Relaxed point defects in PZn2Se2Cd2Br (P-3m1)

Each is one defect in a periodic cell, named by the atoms that it adds and removes. Nearby atoms may have rearranged, and its site needn't be the most stable one. Unless it was free, the lattice is the bulk crystal's, which may come from another functional.

Li in place of one Zn atom (Br7Cd14LiP7Se14Zn13, charge -1), relaxed in r2SCAN+rVV10:
56
Lattice="-8.0945 -7.0101 0 -10.1182 3.505 0 0 0 -13.0786" pbc="T T T"
P -14.163 -3.577 -13.038
Zn -10.156 -1.086 -12.322
Zn -2.065 -1.243 -12.242
Zn -14.084 -1.14 -12.22
Zn -12.156 -4.684 -12.082
Zn -6.005 -1.15 -12.123
Li -8.119 -4.687 -12.033
Zn -8.086 2.274 -12.037
Se -10.079 -1.108 -9.877
Se -14.172 -1.272 -9.783
Se -2.131 -1.095 -9.812
Se -12.171 -4.703 -9.667
Se -6.069 -1.149 -9.704
Se -8.111 -4.659 -9.596
Se -8.116 2.355 -9.614
Cd -4.059 -2.438 -8.708
Cd -12.042 -2.309 -8.717
Cd -10.252 1.213 -8.722
Cd -8.13 -2.29 -8.617
Cd -10.123 -5.832 -8.515
Cd -16.208 -2.294 -8.481
Cd -6.102 1.157 -8.495
Br -12.09 0.051 -6.664
Br -8.002 -0.198 -6.551
Br -3.956 0.124 -6.558
Br -14.319 -3.496 -6.521
Br -5.976 -3.534 -6.517
Br -10.242 -3.374 -6.517
Br -0.042 -0.011 -6.48
Cd -1.936 -1.164 -4.637
Cd -14.231 -1.126 -4.602
Cd -12.056 -4.673 -4.518
Cd -10.134 -1.293 -4.515
Cd -6.128 -1.205 -4.51
Cd -8.078 2.386 -4.452
Cd -8.059 -4.704 -3.94
Se -3.996 -2.284 -3.503
Se -10.09 1.088 -3.467
Se -12.242 -2.324 -3.419
Se -6.026 1.161 -3.445
Se -10.165 -5.944 -3.256
Se -16.054 -2.364 -3.179
Se -8.107 -2.267 -3.195
Zn -4.121 -2.328 -1.08
Zn -12.169 -2.448 -0.993
Zn -10.014 1.248 -1.046
Zn -6.063 1.182 -1.027
Zn -10.081 -5.831 -0.804
Zn -8.093 -2.422 -0.731
Zn -16.224 -2.34 -0.722
P -12.173 0.009 -0.137
P -10.218 -3.485 -0.044
P -5.968 -3.444 -0.041
P -8.047 0.04 -0.021
P -4.081 0.011 -0.044
P -10.106 3.404 0

Li in place of one Zn atom (Br7Cd14LiP7Se14Zn13, charge +1), relaxed in r2SCAN+rVV10:
56
Lattice="-8.0945 -7.0101 0 -10.1182 3.505 0 0 0 -13.0786" pbc="T T T"
P -3.99 -0.158 -13.061
P -14.096 -3.404 -13.016
Zn -10.394 -1.044 -12.621
P -6.501 -3.793 -12.362
Zn -1.917 -1.43 -12.272
Zn -6.065 -1.307 -12.289
Zn -14.271 -1.087 -11.923
Zn -8.631 1.788 -11.765
Li -9.899 -5.755 -11.738
Zn -12.207 -3.839 -11.731
Se -7.903 -4.53 -10.618
Se -10.369 -1.138 -10.13
Se -6.144 -1.013 -9.85
Se -1.885 -0.915 -9.844
Se -11.991 -4.693 -9.516
Se -14.194 -1.135 -9.494
Se -8.003 2.371 -9.528
Cd -8.268 -2.32 -9.188
Cd -4.001 -2.127 -8.951
Cd -10.136 1.1 -8.769
Cd -16.47 -2.151 -8.748
Cd -12.087 -2.284 -8.463
Cd -6.011 1.151 -8.335
Cd -10.074 -5.876 -8.161
Br -9.701 -3.406 -6.819
Br -3.892 -0.217 -6.672
Br -11.678 -0.043 -6.727
Br -8.028 -6.897 -6.642
Br -5.982 -3.88 -6.442
Br -14.089 -3.776 -6.361
Br -7.64 -0.347 -6.43
Cd -9.81 -1.215 -4.717
Cd -1.847 -1.133 -4.706
Cd -12.084 -4.517 -4.522
Cd -7.825 -4.551 -4.359
Cd -14.279 -1.163 -4.419
Cd -6.203 -0.953 -4.102
Cd -7.708 2.623 -4.039
Se -3.975 -2.197 -3.666
Se -9.854 1.207 -3.739
Se -10.028 -5.776 -3.605
Se -12.034 -2.101 -3.612
Se -8.105 -2.333 -3.021
Se -5.762 1.312 -2.952
Se -16.11 -2.135 -2.839
Zn -11.017 -5.572 -1.391
Zn -3.573 -2.011 -1.358
Zn -9.49 1.34 -1.404
Zn -12.344 -2.4 -1.213
Zn -8.262 -2.741 -0.576
Zn -6.058 1.283 -0.466
Zn -16.336 -2.478 -0.344
P -10.458 -3.589 -0.209
P -12.554 -0.086 -0.067
P -8.156 -0.127 -0.033
P -10.047 3.087 -0.015
